Relaxed structures: La4BiTe7

One point defect at a time was put into La4BiTe7: Te vacancy (site 1 of 5); Bi-on-Te antisite (site 4 of 5). The perfect cell has 24 atoms. Its lattice was held, and the atoms relaxed.

A neutral Te vacancy (site 1 of 5) in La4BiTe7 (P-4m2), 24-atom cell, relaxed in r2SCAN:
{"group": "I-42m", "cell": {"a": 6.433, "c": 37.719}, "sites": [["Bi", "4c", 0, 0.5, 0], ["La", "8i", 0.2478, 0.2478, 0.5697], ["La", "8i", 0.2494, 0.2494, 0.8184], ["Te", "2b", 0, 0, 0.5], ["Te", "4d", 0, 0.5, 0.25], ["Te", "4e", 0, 0, 0.25], ["Te", "8i", 0.2469, 0.2469, 0.9074], ["Te", "8i", 0.2485, 0.2485, 0.6588]]}

A neutral Te vacancy (site 1 of 5) in La4BiTe7 (P-4m2), 24-atom cell, relaxed in PBEsol:
{"group": "I-42m", "cell": {"a": 6.331, "c": 36.966}, "sites": [["Bi", "4c", 0, 0.5, 0], ["La", "8i", 0.2478, 0.2478, 0.5698], ["La", "8i", 0.2494, 0.2494, 0.8183], ["Te", "2b", 0, 0, 0.5], ["Te", "4d", 0, 0.5, 0.25], ["Te", "4e", 0, 0, 0.25], ["Te", "8i", 0.2472, 0.2472, 0.9076], ["Te", "8i", 0.2487, 0.2487, 0.6592]]}

A neutral Bi-on-Te antisite (site 4 of 5) in La4BiTe7 (P-4m2), 24-atom cell, relaxed in r2SCAN:
24
Lattice="4.5491 4.5491 0 -4.5491 4.5491 0 0 -4.5491 18.8596" pbc="T T T"
La 0 2.275 2.713
La 0 6.824 2.689
Te -2.275 4.549 3.496
Te 2.275 4.549 3.496
Te 0 2.275 6.016
Bi 0 6.824 6.029
La -2.275 4.549 6.841
La 2.275 4.549 6.841
Te 0 -0.001 9.44
Te -2.275 2.275 9.439
Te 2.275 2.275 9.439
Te 0 4.55 9.44
La 0 -2.275 11.996
La 0 2.275 12.004
Te -2.275 0 12.856
Te 2.275 0 12.856
Te 0 -2.275 15.327
Te 0 2.275 15.345
La -2.275 0 16.181
La 2.275 0 16.181
Te -2.222 -2.275 18.846
Te 2.222 -2.275 18.846
Bi 0 0.013 18.857
Bi 0 4.536 18.857

A neutral Bi-on-Te antisite (site 4 of 5) in La4BiTe7 (P-4m2), 24-atom cell, relaxed in PBEsol:
24
Lattice="4.477 4.477 0 -4.477 4.477 0 0 -4.477 18.4829" pbc="T T T"
Bi 0 4.49 0.001
Bi 0 8.941 0.001
La 0 2.238 2.65
La 0 6.715 2.612
Te -2.238 4.477 3.422
Te 2.238 4.477 3.422
Te 0 2.238 5.915
Bi 0 6.715 5.929
La -2.238 4.477 6.724
La 2.238 4.477 6.724
Te 0 -0.001 9.241
Te -2.24 2.238 9.239
Te 2.24 2.238 9.239
Te 0 4.478 9.241
La 0 -2.238 11.751
La 0 2.238 11.758
Te -2.238 0 12.579
Te 2.238 0 12.579
Te 0 -2.238 15.037
Te 0 2.238 15.051
La -2.238 0 15.863
La 2.238 0 15.863
Te -2.198 -2.238 18.476
Te 2.198 -2.238 18.476
